Relaxed structures from a DFT study of an adlayer of NH2 on Si-terminated Mo5Si3(110)

They can include metastable forms and reference structures, such as a clean host or a free molecule. Learned potentials proposed many of the starting structures, and made any amorphous part.

A slab (H20Mo30N10Si24), relaxed in rev-vdW-DF2 with the first 21 atoms held:
84
Lattice="10.0396 0 0 -0.743 10.012 0 0 0 22.5" pbc="T T F"
Si 9.141 0.834 6
Si 7.344 2.503 6
Si 5.547 4.172 6
Si 3.75 5.84 6
Si 1.953 7.509 6
Si 0.156 9.178 6
Mo 6.842 0.161 7.01
Mo 1.4 1.508 7.01
Mo 3.248 3.498 7.01
Mo 7.846 4.845 7.01
Mo -0.346 6.835 7.01
Mo 4.251 8.183 7.01
Si 4.121 0.834 7.129
Si 0.527 4.172 7.129
Si 6.973 7.509 7.129
Mo 8.93 2.409 8.058
Mo 5.758 2.597 8.058
Mo 5.335 5.746 8.058
Mo 2.164 5.935 8.058
Mo 1.741 9.083 8.058
Mo 8.61 9.272 8.058
Mo 4.987 0.014 9.413
Si 7.474 0.835 9.43
Si 0.742 0.86 9.44
Mo 3.217 1.665 9.383
Mo 1.408 3.329 9.436
Si 7.201 4.146 9.393
Si 3.858 4.178 9.384
Mo -0.367 4.997 9.41
Mo 7.867 6.668 9.395
Si 0.317 7.51 9.379
Si 3.629 7.508 9.374
Mo 6.091 8.357 9.393
Mo 5.337 5.725 10.731
Mo 8.898 2.401 10.834
Mo 5.713 2.569 10.812
Mo 2.163 5.932 10.757
Mo 1.763 9.156 10.791
Mo 8.672 9.245 10.821
Si 4.096 0.878 11.734
Si 0.539 4.158 11.697
Si 6.957 7.487 11.651
Mo 4.316 8.016 11.73
Mo 6.764 0.011 11.789
Mo 7.859 4.872 11.797
Mo -0.414 6.77 11.752
Mo 3.258 3.591 11.86
Mo 1.466 1.593 11.991
Si 1.904 7.469 12.696
Si 9.052 0.734 12.783
Si 7.274 2.566 12.812
Si 5.499 4.294 12.843
Si 0.228 9.102 12.857
N 4.93 0.287 13.26
Si 3.167 5.644 13.38
N 8.783 5.842 13.544
N 2.656 2.449 13.567
N 4.446 6.991 13.73
H 3.703 9.537 13.756
N 7.145 9.771 13.765
H 5.385 0.928 13.932
N 0.075 1.7 13.852
H 5.4 6.676 13.943
H -0.172 2.68 14.015
H 7.433 8.811 13.963
H 3.361 1.886 14.054
H 9.432 5.32 14.141
H 8.193 6.424 14.148
H 2.095 2.941 14.266
H 4.11 7.559 14.517
H 7.411 0.215 14.552
N 7.107 2.195 14.577
N 5.631 4.499 14.635
H 0.434 1.206 14.679
N 0.149 9.18 14.675
H 6.521 2.926 15.009
H 6.472 4.982 14.961
N 2.499 5.205 14.972
H 7.982 2.11 15.097
H -0.112 8.27 15.069
H 1.071 9.404 15.065
H 4.818 4.793 15.178
H 2.752 4.35 15.467
H 2.195 5.928 15.621

A slab (H20Mo30N10Si24), relaxed in rev-vdW-DF2 with the first 21 atoms held:
84
Lattice="10.0396 0 0 -0.743 10.012 0 0 0 22.5" pbc="T T F"
Si 9.141 0.834 6
Si 7.344 2.503 6
Si 5.547 4.172 6
Si 3.75 5.84 6
Si 1.953 7.509 6
Si 0.156 9.178 6
Mo 6.842 0.161 7.01
Mo 1.4 1.508 7.01
Mo 3.248 3.498 7.01
Mo 7.846 4.845 7.01
Mo -0.346 6.835 7.01
Mo 4.251 8.183 7.01
Si 4.121 0.834 7.129
Si 0.527 4.172 7.129
Si 6.973 7.509 7.129
Mo 8.93 2.409 8.058
Mo 5.758 2.597 8.058
Mo 5.335 5.746 8.058
Mo 2.164 5.935 8.058
Mo 1.741 9.083 8.058
Mo 8.61 9.272 8.058
Mo 4.986 0.012 9.411
Si 7.474 0.832 9.434
Si 0.737 0.868 9.439
Mo 3.218 1.668 9.377
Mo 1.411 3.333 9.441
Si 7.204 4.142 9.393
Si 3.867 4.18 9.374
Mo -0.371 4.995 9.419
Mo 7.868 6.667 9.398
Si 0.31 7.506 9.379
Si 3.634 7.501 9.382
Mo 6.089 8.355 9.393
Mo 5.338 5.717 10.738
Mo 8.904 2.399 10.836
Mo 5.721 2.561 10.815
Mo 2.159 5.927 10.765
Mo 1.762 9.157 10.767
Mo 8.675 9.243 10.819
Si 6.961 7.49 11.649
Si 4.102 0.871 11.727
Si 0.532 4.156 11.708
Mo 4.31 8.032 11.749
Mo 3.253 3.555 11.818
Mo 7.835 4.884 11.807
Mo -0.403 6.765 11.778
Mo 6.024 10.006 11.797
Mo 1.476 1.588 11.997
Si 1.922 7.521 12.662
Si 9.064 0.735 12.783
Si 7.3 2.569 12.815
Si 5.495 4.238 12.844
Si 0.231 9.111 12.859
Si 3.286 5.655 13.229
N 4.924 0.28 13.262
N 2.694 2.444 13.56
N 8.746 5.851 13.553
N 4.509 6.966 13.735
N 0.095 1.701 13.85
H 3.687 9.537 13.764
N 7.152 9.78 13.766
H 5.378 0.921 13.932
H 5.472 6.653 13.907
H 3.425 1.887 14.013
H -0.153 2.683 13.999
H 7.451 8.827 13.982
H 9.337 5.28 14.166
H 8.145 6.429 14.15
H 2.211 2.949 14.308
H 4.181 7.508 14.543
H 7.437 0.248 14.551
N 7.175 2.213 14.581
N 5.44 4.319 14.641
H 0.449 1.223 14.686
N 0.155 9.179 14.675
H 1.631 4.886 14.757
N 2.571 5.285 14.853
H 6.523 2.89 15.008
H 8.051 2.183 15.104
H 4.525 4.432 15.094
H 6.146 4.896 15.105
H -0.034 8.253 15.071
H 1.051 9.484 15.07
H 2.47 6.1 15.465

A slab (H20Mo30N10Si24), relaxed in rev-vdW-DF2 with the first 21 atoms held:
84
Lattice="10.0396 0 0 -0.743 10.012 0 0 0 22.5" pbc="T T F"
Si 9.141 0.834 6
Si 7.344 2.503 6
Si 5.547 4.172 6
Si 3.75 5.84 6
Si 1.953 7.509 6
Si 0.156 9.178 6
Mo 6.842 0.161 7.01
Mo 1.4 1.508 7.01
Mo 3.248 3.498 7.01
Mo 7.846 4.845 7.01
Mo -0.346 6.835 7.01
Mo 4.251 8.183 7.01
Si 4.121 0.834 7.129
Si 0.527 4.172 7.129
Si 6.973 7.509 7.129
Mo 8.93 2.409 8.058
Mo 5.758 2.597 8.058
Mo 5.335 5.746 8.058
Mo 2.164 5.935 8.058
Mo 1.741 9.083 8.058
Mo 8.61 9.272 8.058
Si 0.798 0.821 9.442
Si 7.431 0.831 9.381
Mo 3.23 1.678 9.411
Mo 1.428 3.352 9.386
Si 3.902 4.194 9.376
Mo 9.653 4.985 9.407
Mo 7.857 6.677 9.397
Si 0.286 7.486 9.379
Si 3.601 7.475 9.38
Mo 6.063 8.324 9.407
Mo 4.259 10.011 9.412
Si 7.172 4.173 9.451
Mo 8.926 2.381 10.653
Mo 1.702 9.068 10.739
Mo 5.334 5.744 10.822
Mo 2.124 5.899 10.79
Mo 8.597 9.24 10.777
Mo 5.761 2.565 10.915
Si 4.055 0.792 11.673
Si 0.527 4.123 11.663
Si 6.98 7.43 11.67
Mo 3.222 3.447 11.752
Mo -0.344 6.843 11.834
Mo 4.185 8.113 11.79
Mo 5.992 10.009 11.807
Mo 7.965 4.803 11.931
Mo 1.382 1.559 12.02
Si 8.964 0.879 12.61
Si 5.528 4.252 12.83
Si 1.872 7.608 12.843
Si 3.573 5.76 12.867
Si 6.853 2.048 13.249
Si -0.459 8.94 13.199
N 5.085 9.019 13.523
N 2.41 2.684 13.555
N 8.859 5.914 13.56
N 8.059 3.363 13.689
N 1.44 0.207 13.78
H 9.025 3.028 13.819
H 3.077 2.163 14.138
H 9.512 5.371 14.134
H 5.641 8.394 14.115
H 4.529 9.639 14.122
H 1.604 9.835 14.081
H 1.937 3.354 14.162
H 8.371 6.55 14.199
H 7.731 3.842 14.536
H 1.057 0.758 14.554
N 5.734 4.542 14.595
N 3.118 5.382 14.604
N 2.021 8.014 14.582
H 7.669 8.609 14.591
H 2.093 5.395 14.664
N 8.681 8.652 14.74
N 6.043 1.674 14.793
H 6.18 5.448 14.773
H 2.955 8.011 14.989
H 4.815 4.534 15.059
H 6.479 0.903 15.302
H 3.409 6.112 15.26
H 1.317 7.703 15.255
H 5.956 2.486 15.409
H 8.841 9.336 15.484

A slab (H20Mo30N10Si24), relaxed in rev-vdW-DF2 with the first 21 atoms held:
84
Lattice="10.0396 0 0 -0.743 10.012 0 0 0 22.5" pbc="T T F"
Si 9.141 0.834 6
Si 7.344 2.503 6
Si 5.547 4.172 6
Si 3.75 5.84 6
Si 1.953 7.509 6
Si 0.156 9.178 6
Mo 6.842 0.161 7.01
Mo 1.4 1.508 7.01
Mo 3.248 3.498 7.01
Mo 7.846 4.845 7.01
Mo -0.346 6.835 7.01
Mo 4.251 8.183 7.01
Si 4.121 0.834 7.129
Si 0.527 4.172 7.129
Si 6.973 7.509 7.129
Mo 8.93 2.409 8.058
Mo 5.758 2.597 8.058
Mo 5.335 5.746 8.058
Mo 2.164 5.935 8.058
Mo 1.741 9.083 8.058
Mo 8.61 9.272 8.058
Si 7.468 0.845 9.345
Mo 3.209 1.658 9.371
Mo 1.405 3.32 9.416
Si 3.855 4.172 9.358
Si 7.212 4.161 9.381
Mo -0.361 5.002 9.402
Mo 7.875 6.675 9.401
Si 0.279 7.534 9.389
Si 3.636 7.51 9.398
Mo 6.132 8.367 9.443
Si 0.714 0.827 9.454
Mo 4.231 10.008 9.462
Mo 8.888 2.363 10.733
Mo 5.329 5.706 10.727
Mo 2.152 5.905 10.716
Mo 5.685 2.634 10.772
Mo 1.73 9.16 10.769
Mo 8.621 9.213 10.957
Mo 6.803 0.26 11.657
Si 0.535 4.133 11.677
Si 4.098 0.873 11.751
Mo 3.241 3.467 11.8
Mo 7.909 4.81 11.791
Mo -0.351 6.747 11.83
Si 6.976 7.429 11.759
Mo 4.277 7.957 11.829
Mo 1.407 1.575 11.948
Si 1.959 7.509 12.625
Si 7.245 2.486 12.835
Si 5.57 4.324 12.826
Si 3.505 5.707 12.895
Si 0.267 9.135 12.871
N 5.03 0.279 13.225
Si 8.761 0.341 13.181
N 6.006 7.646 13.299
N 2.551 2.465 13.571
N 8.742 5.836 13.551
N -0.064 1.634 13.691
H 3.893 9.456 13.703
H 9.607 2.59 13.779
H 5.877 6.781 13.844
H 5.447 0.922 13.933
H 6.399 8.377 13.92
H 3.248 1.927 14.097
H 8.176 6.476 14.12
H 1.998 3.002 14.246
H 9.359 5.314 14.179
N 5.757 4.752 14.549
H 0.4 1.355 14.565
N 6.859 2.194 14.583
N 3.098 5.69 14.648
N 0.522 9.279 14.665
N 7.651 9.562 14.752
H 6.673 5.064 14.87
H 1.353 9.829 14.902
H 6.445 3.015 15.043
H 2.59 4.883 15.016
H 4.962 5.11 15.089
H 2.772 6.552 15.085
H 0.598 8.374 15.136
H 7.617 1.815 15.151
H 6.846 9.926 15.264
H 8.451 9.423 15.375

A slab (H24Mo30N12Si24), relaxed in rev-vdW-DF2 with the first 21 atoms held:
90
Lattice="10.0396 0 0 -0.743 10.012 0 0 0 22.5" pbc="T T F"
Si 9.141 0.834 6
Si 7.344 2.503 6
Si 5.547 4.172 6
Si 3.75 5.84 6
Si 1.953 7.509 6
Si 0.156 9.178 6
Mo 6.842 0.161 7.01
Mo 1.4 1.508 7.01
Mo 3.248 3.498 7.01
Mo 7.846 4.845 7.01
Mo -0.346 6.835 7.01
Mo 4.251 8.183 7.01
Si 4.121 0.834 7.129
Si 0.527 4.172 7.129
Si 6.973 7.509 7.129
Mo 8.93 2.409 8.058
Mo 5.758 2.597 8.058
Mo 5.335 5.746 8.058
Mo 2.164 5.935 8.058
Mo 1.741 9.083 8.058
Mo 8.61 9.272 8.058
Si 3.877 4.168 9.333
Si 7.231 4.166 9.338
Si 0.756 0.825 9.432
Si 7.494 0.809 9.435
Mo 3.23 1.654 9.376
Mo 1.423 3.328 9.415
Mo -0.37 5.011 9.424
Mo 7.875 6.692 9.377
Si 0.298 7.517 9.436
Si 3.605 7.521 9.417
Mo 6.102 8.35 9.461
Mo 4.255 10.008 9.465
Mo 5.779 2.627 10.716
Mo 5.32 5.714 10.718
Mo 8.95 2.393 10.765
Mo 2.149 5.923 10.772
Mo 1.718 9.129 10.868
Mo 8.629 9.251 10.906
Si 4.118 0.839 11.741
Mo 3.246 3.45 11.704
Si 0.506 4.148 11.679
Mo 7.784 4.914 11.735
Si 6.963 7.537 11.719
Mo 4.331 8.057 11.803
Mo 6.74 0.387 11.89
Mo -0.394 6.696 11.947
Mo 1.464 1.603 11.954
Si 9.054 0.789 12.814
Si 7.555 2.732 12.848
Si 5.518 4.048 12.786
Si 3.732 5.681 12.791
Si 2.017 7.491 12.755
Si 0.141 9.096 12.847
N 5.087 0.794 13.319
N 5.974 7.604 13.274
N 2.632 2.531 13.512
N 8.429 5.872 13.527
N 0.222 1.64 13.808
H 5.233 1.688 13.824
N 0.957 6.472 13.803
H 5.796 6.723 13.766
H 1.152 5.468 13.877
N 3.127 8.375 13.86
H 6.027 8.392 13.918
H 5.044 0.003 13.958
N 7.894 0.017 14.003
H 3.249 1.899 14.03
H 7.795 6.491 14.041
H -0.096 2.566 14.123
H 2.785 9.303 14.113
H 2.067 3.056 14.187
H 8.943 5.295 14.198
H 7.494 9.125 14.345
N 5.277 3.448 14.489
H 0.633 1.075 14.567
N 8.081 3.06 14.578
N 3.765 5.882 14.613
H 0.491 6.849 14.632
H 3.551 7.838 14.63
N 0.191 9.169 14.677
H 7.52 0.558 14.787
H 4.318 3.395 14.829
H 7.738 3.949 14.943
H 4.369 5.201 15.07
H 2.85 5.871 15.068
H 1.042 8.832 15.128
H 5.961 3.476 15.239
H -0.617 8.797 15.183
H 8.05 2.356 15.32

A slab (H24Mo30N12Si24), relaxed in rev-vdW-DF2 with the first 21 atoms held:
90
Lattice="10.0396 0 0 -0.743 10.012 0 0 0 22.5" pbc="T T F"
Si 9.141 0.834 6
Si 7.344 2.503 6
Si 5.547 4.172 6
Si 3.75 5.84 6
Si 1.953 7.509 6
Si 0.156 9.178 6
Mo 6.842 0.161 7.01
Mo 1.4 1.508 7.01
Mo 3.248 3.498 7.01
Mo 7.846 4.845 7.01
Mo -0.346 6.835 7.01
Mo 4.251 8.183 7.01
Si 4.121 0.834 7.129
Si 0.527 4.172 7.129
Si 6.973 7.509 7.129
Mo 8.93 2.409 8.058
Mo 5.758 2.597 8.058
Mo 5.335 5.746 8.058
Mo 2.164 5.935 8.058
Mo 1.741 9.083 8.058
Mo 8.61 9.272 8.058
Mo 5.008 0.008 9.382
Si 0.771 0.801 9.423
Si 7.454 0.836 9.377
Mo 3.21 1.658 9.395
Mo 1.41 3.348 9.377
Si 7.215 4.13 9.433
Si 3.865 4.171 9.364
Mo 9.65 4.994 9.399
Mo 7.855 6.683 9.382
Si 0.259 7.509 9.371
Si 3.628 7.469 9.422
Mo 6.062 8.331 9.403
Mo 8.909 2.369 10.729
Mo 5.323 5.689 10.723
Mo 1.73 9.032 10.712
Mo 2.133 5.898 10.829
Mo 8.583 9.247 10.84
Mo 5.736 2.549 10.867
Si 4.064 0.774 11.633
Si 0.463 4.123 11.643
Si 6.927 7.458 11.645
Mo 3.165 3.426 11.745
Mo 6.788 0.076 11.795
Mo -0.397 6.778 11.787
Mo 1.394 1.492 11.882
Mo 7.837 4.84 11.907
Mo 4.254 8.137 11.887
Si 9.011 0.898 12.812
Si 5.353 4.159 12.81
Si 1.81 7.552 12.809
Si 6.823 2.094 13.214
Si 3.158 5.44 13.17
Si -0.431 8.79 13.196
N 2.289 2.583 13.493
N 8.742 5.929 13.509
N 5.09 9.252 13.507
N 1.522 0.093 13.606
H 5.403 6.47 13.636
N 4.407 6.716 13.63
N 7.905 3.491 13.659
H 1.76 9.829 13.675
H 8.877 3.268 13.876
H 4.482 9.884 14.033
H 2.923 2.061 14.11
H 1.769 3.268 14.054
H 9.368 5.409 14.136
H 8.144 6.544 14.065
H 5.71 8.753 14.157
H 7.465 3.997 14.445
H 1.25 0.547 14.483
H 4.155 7.182 14.508
N 9.294 1.184 14.605
N 5.475 4.262 14.649
N 2.044 7.811 14.619
N 2.344 5.059 14.73
H -0.096 1.95 14.808
N 8.864 8.437 14.784
N 6.204 1.666 14.864
H 2.72 8.543 14.855
H 5.135 5.137 15.046
H 4.95 3.499 15.086
H 1.183 8.015 15.134
H 6.421 0.727 15.194
H 8.445 1.332 15.156
H 2.872 4.398 15.306
H 2.187 5.92 15.265
H 9.159 7.606 15.294
H 8.78 9.251 15.396
H 6.395 2.339 15.606

A slab (H24Mo30N12Si24), relaxed in rev-vdW-DF2 with the first 21 atoms held:
90
Lattice="10.0396 0 0 -0.743 10.012 0 0 0 22.5" pbc="T T F"
Si 9.141 0.834 6
Si 7.344 2.503 6
Si 5.547 4.172 6
Si 3.75 5.84 6
Si 1.953 7.509 6
Si 0.156 9.178 6
Mo 6.842 0.161 7.01
Mo 1.4 1.508 7.01
Mo 3.248 3.498 7.01
Mo 7.846 4.845 7.01
Mo -0.346 6.835 7.01
Mo 4.251 8.183 7.01
Si 4.121 0.834 7.129
Si 0.527 4.172 7.129
Si 6.973 7.509 7.129
Mo 8.93 2.409 8.058
Mo 5.758 2.597 8.058
Mo 5.335 5.746 8.058
Mo 2.164 5.935 8.058
Mo 1.741 9.083 8.058
Mo 8.61 9.272 8.058
Mo 5.01 0.008 9.371
Si 0.77 0.798 9.436
Si 7.456 0.838 9.375
Mo 3.207 1.658 9.391
Mo 1.407 3.349 9.392
Si 7.217 4.127 9.428
Si 3.861 4.17 9.356
Mo 9.653 4.99 9.418
Mo 7.857 6.681 9.383
Si 0.256 7.511 9.381
Si 3.623 7.478 9.416
Mo 6.064 8.332 9.398
Mo 8.919 2.362 10.728
Mo 5.315 5.696 10.71
Mo 1.726 9.036 10.718
Mo 2.127 5.91 10.814
Mo 5.736 2.545 10.852
Mo 8.587 9.239 10.858
Si 4.081 0.758 11.614
Si 6.914 7.455 11.637
Mo 3.192 3.436 11.742
Si 0.483 4.11 11.69
Mo 6.795 0.076 11.783
Mo -0.406 6.755 11.803
Mo 1.41 1.509 11.909
Mo 7.819 4.811 11.895
Mo 4.25 8.147 11.878
Si 8.991 0.881 12.819
Si 5.382 4.185 12.798
Si 1.81 7.563 12.811
Si 3.177 5.455 13.129
Si 6.761 2.085 13.207
Si -0.4 8.764 13.223
N 2.48 2.499 13.504
N 8.64 5.95 13.509
N 5.105 9.244 13.491
N 1.496 0.111 13.622
N 7.913 3.445 13.647
N 4.367 6.743 13.62
H 5.35 6.474 13.688
H 1.734 9.856 13.704
H 8.897 3.192 13.765
H 3.191 1.943 13.995
H 7.972 6.555 13.99
H 4.546 9.912 14.03
H 5.714 8.724 14.135
H 2.039 3.087 14.211
H 9.207 5.46 14.211
H 1.226 0.555 14.505
H 7.588 3.899 14.507
H 4.068 7.201 14.488
N 9.224 1.149 14.628
N 5.455 4.327 14.617
H 1.478 4.774 14.621
N 2.078 7.857 14.607
N 2.448 5.094 14.73
N 6.024 1.665 14.787
H 2.688 8.652 14.819
H 9.879 1.901 14.861
N 9.158 8.45 14.91
H 5.972 5.126 14.991
H 8.36 1.327 15.147
H 4.526 4.319 15.06
H 1.194 7.988 15.121
H 8.605 7.646 15.187
H 6.375 0.856 15.299
H 2.373 5.973 15.259
H 5.853 2.467 15.396
H 8.833 9.299 15.383

A slab (H24Mo30N12Si24), relaxed in rev-vdW-DF2 with the first 21 atoms held:
90
Lattice="10.0396 0 0 -0.743 10.012 0 0 0 22.5" pbc="T T F"
Si 9.141 0.834 6
Si 7.344 2.503 6
Si 5.547 4.172 6
Si 3.75 5.84 6
Si 1.953 7.509 6
Si 0.156 9.178 6
Mo 6.842 0.161 7.01
Mo 1.4 1.508 7.01
Mo 3.248 3.498 7.01
Mo 7.846 4.845 7.01
Mo -0.346 6.835 7.01
Mo 4.251 8.183 7.01
Si 4.121 0.834 7.129
Si 0.527 4.172 7.129
Si 6.973 7.509 7.129
Mo 8.93 2.409 8.058
Mo 5.758 2.597 8.058
Mo 5.335 5.746 8.058
Mo 2.164 5.935 8.058
Mo 1.741 9.083 8.058
Mo 8.61 9.272 8.058
Si 3.863 4.178 9.338
Si 7.217 4.176 9.332
Si 0.759 0.826 9.434
Si 7.487 0.821 9.417
Mo 3.221 1.653 9.377
Mo 1.424 3.333 9.424
Mo -0.369 5.015 9.416
Mo 7.865 6.69 9.376
Si 0.299 7.518 9.432
Si 3.6 7.533 9.436
Mo 6.096 8.347 9.466
Mo 4.249 10.005 9.459
Mo 5.777 2.627 10.716
Mo 5.316 5.715 10.717
Mo 8.945 2.418 10.767
Mo 2.141 5.947 10.767
Mo 1.723 9.106 10.904
Mo 8.636 9.228 10.87
Si 4.132 0.806 11.718
Mo 3.312 3.429 11.736
Si 0.547 4.188 11.681
Mo 7.85 4.892 11.701
Si 6.972 7.505 11.741
Mo 6.762 0.287 11.806
Mo 1.452 1.645 11.942
Mo 4.351 7.96 11.891
Mo -0.41 6.737 11.954
Si 9.077 0.851 12.755
Si 7.372 2.665 12.792
Si 5.578 4.287 12.784
Si 3.549 5.619 12.84
Si 2.039 7.557 12.813
Si 0.174 9.245 12.847
N 5.121 0.748 13.276
N 6.005 7.548 13.323
N 2.663 2.473 13.523
N 8.458 5.811 13.512
H 5.294 1.634 13.759
N 0.116 1.831 13.801
N 0.838 6.679 13.805
H 5.856 6.656 13.83
H -0.068 2.831 13.925
H 4.338 9.978 13.927
N 7.214 9.976 13.851
H 3.275 1.836 14.041
H 7.828 6.431 14.028
N 3.183 8.339 14.01
H 6.053 8.34 13.961
H 1.183 5.756 14.107
H 7.572 9.054 14.105
H 2.13 3.029 14.196
H 9.014 5.274 14.185
H 2.869 9.261 14.329
N 5.82 4.899 14.489
H 7.55 0.497 14.632
H 0.567 1.362 14.597
N 7.354 2.466 14.612
N 3.025 5.288 14.571
H 0.396 7.173 14.584
N 0.184 9.346 14.672
H 6.783 4.922 14.819
H 3.575 7.812 14.795
H 3.349 4.38 14.908
H 8.269 2.433 15.064
H 6.766 3.143 15.092
H 5.153 4.797 15.249
H 1.006 9.018 15.179
H -0.659 9.096 15.194
H 3.132 5.977 15.321

A slab (H28Mo30N14Si24), relaxed in rev-vdW-DF2 with the first 21 atoms held:
96
Lattice="10.0396 0 0 -0.743 10.012 0 0 0 22.5" pbc="T T F"
Si 9.141 0.834 6
Si 7.344 2.503 6
Si 5.547 4.172 6
Si 3.75 5.84 6
Si 1.953 7.509 6
Si 0.156 9.178 6
Mo 6.842 0.161 7.01
Mo 1.4 1.508 7.01
Mo 3.248 3.498 7.01
Mo 7.846 4.845 7.01
Mo -0.346 6.835 7.01
Mo 4.251 8.183 7.01
Si 4.121 0.834 7.129
Si 0.527 4.172 7.129
Si 6.973 7.509 7.129
Mo 8.93 2.409 8.058
Mo 5.758 2.597 8.058
Mo 5.335 5.746 8.058
Mo 2.164 5.935 8.058
Mo 1.741 9.083 8.058
Mo 8.61 9.272 8.058
Si 0.781 0.799 9.344
Si 0.256 7.527 9.337
Mo 5.031 0.006 9.4
Si 7.466 0.869 9.448
Mo 3.232 1.637 9.374
Mo 1.421 3.334 9.432
Si 3.868 4.166 9.372
Mo 7.872 6.682 9.383
Si 3.605 7.491 9.401
Mo 6.074 8.321 9.432
Si 7.209 4.209 9.465
Mo -0.362 4.969 9.52
Mo 5.311 5.782 10.726
Mo 1.74 9.002 10.725
Mo 5.756 2.644 10.769
Mo 8.976 2.553 10.789
Mo 1.996 5.833 10.774
Mo 8.648 9.313 10.798
Si 4.152 0.785 11.638
Mo 1.494 1.4 11.631
Mo -0.464 6.853 11.73
Si 6.945 7.546 11.698
Mo 6.818 0.079 11.828
Mo 3.412 3.393 11.805
Mo 4.018 8.209 11.899
Si 0.748 3.979 12.002
Mo 7.678 5.036 12.078
Si 3.646 5.778 12.594
Si 9.181 1.015 12.72
Si 7.144 2.457 12.722
Si 1.764 7.321 12.827
Si -0.058 9.021 13.048
N 6.68 8.42 13.277
N 8.77 6.137 13.517
H 5.76 6.276 13.538
N 1.805 0.353 13.649
N 6.21 5.38 13.75
H 2.767 0.029 13.806
N 6.437 1.151 13.792
N 7.968 3.601 13.775
N 0.651 4.064 13.816
H 7.5 8.711 13.821
H 8.998 3.65 13.884
H 5.875 8.2 13.895
H 5.457 1.294 14.037
N 3.435 2.926 14.047
Si 4.869 4.068 14.034
H 9.351 5.566 14.14
H 8.161 6.753 14.058
N 4.152 8.513 14.092
H 3.547 1.918 14.15
H 0.718 3.18 14.33
H 1.05 4.871 14.314
H 4.511 9.438 14.338
H 1.419 0.87 14.451
N 9.331 1.293 14.513
H 2.562 3.205 14.509
N 3.784 5.488 14.487
H 6.974 0.855 14.614
H 6.766 5.549 14.601
N 1.564 6.922 14.604
H 3.288 8.42 14.627
H 7.488 3.802 14.659
N 9.325 8.73 14.773
H 8.731 2.021 14.894
H 2.858 5.329 14.899
H 4.206 6.322 14.926
H 0.691 7.341 14.929
H 9.232 0.426 15.048
H 8.966 7.833 15.09
H 2.28 7.207 15.276
H -0.17 9.149 15.529
N 5.644 3.51 15.553
H 5.112 2.814 16.075
H 5.904 4.257 16.202

A slab (H28Mo30N14Si24), relaxed in rev-vdW-DF2 with the first 21 atoms held:
96
Lattice="10.0396 0 0 -0.743 10.012 0 0 0 22.5" pbc="T T F"
Si 9.141 0.834 6
Si 7.344 2.503 6
Si 5.547 4.172 6
Si 3.75 5.84 6
Si 1.953 7.509 6
Si 0.156 9.178 6
Mo 6.842 0.161 7.01
Mo 1.4 1.508 7.01
Mo 3.248 3.498 7.01
Mo 7.846 4.845 7.01
Mo -0.346 6.835 7.01
Mo 4.251 8.183 7.01
Si 4.121 0.834 7.129
Si 0.527 4.172 7.129
Si 6.973 7.509 7.129
Mo 8.93 2.409 8.058
Mo 5.758 2.597 8.058
Mo 5.335 5.746 8.058
Mo 2.164 5.935 8.058
Mo 1.741 9.083 8.058
Mo 8.61 9.272 8.058
Si 0.268 7.524 9.329
Si 0.77 0.819 9.357
Si 7.445 0.843 9.422
Mo 3.228 1.646 9.395
Mo 1.395 3.333 9.441
Si 3.888 4.136 9.433
Mo 9.663 5.002 9.38
Mo 7.868 6.69 9.391
Si 3.638 7.494 9.399
Mo 4.272 10.01 9.411
Si 7.221 4.215 9.473
Mo 6.085 8.335 9.504
Mo 8.906 2.454 10.742
Mo 5.777 2.639 10.733
Mo 5.361 5.786 10.741
Mo 2.093 5.864 10.703
Mo 1.742 9.017 10.727
Mo 8.643 9.268 10.767
Si 4.181 0.802 11.655
Mo 1.493 1.34 11.682
Si 0.42 4.172 11.714
Mo -0.368 6.843 11.721
Si 7.007 7.509 11.743
Mo 3.206 3.331 11.837
Mo 6.851 0.195 11.868
Mo 4.036 8.195 11.925
Mo 7.822 4.999 12.11
Si 3.762 5.699 12.587
Si 9.158 0.97 12.717
Si 1.852 7.262 12.818
Si 6.598 2.663 13.076
Si -0.051 8.982 13.072
N 1.217 3.799 13.301
N 6.717 8.427 13.277
N 9.027 5.998 13.528
H 9.003 3.145 13.636
N 1.851 0.286 13.658
N 8.061 3.51 13.727
H 5.948 6.301 13.661
N 6.437 5.425 13.847
H 7.537 8.714 13.816
H 2.082 9.991 13.766
N 6.473 1.028 13.922
H 0.85 3.022 13.871
H 1.434 4.618 13.892
H 5.93 8.178 13.899
H 3.957 1.927 14.092
N 3.755 2.929 14.082
H -0.36 5.435 14.084
N 4.179 8.405 14.125
H 8.506 6.594 14.174
H 5.538 0.897 14.32
Si 5.225 4.01 14.404
H 1.51 0.812 14.473
N 9.367 1.28 14.516
N 4.001 5.421 14.481
H 4.57 9.289 14.453
H 7.18 0.771 14.618
H 2.906 3.056 14.644
N 1.631 6.764 14.569
H 7.949 3.914 14.666
H 7.026 5.617 14.671
H 3.317 8.301 14.661
N -0.601 8.69 14.831
H 3.087 5.233 14.909
H 4.344 6.325 14.855
H 0.725 7.112 14.894
H 9.499 0.399 15.031
H 8.694 1.869 15.003
H 8.83 7.954 15.183
H 2.314 7.048 15.276
H 0.056 8.96 15.565
N 5.751 3.857 16.099
H 5.756 2.913 16.483
H 5.359 4.487 16.802
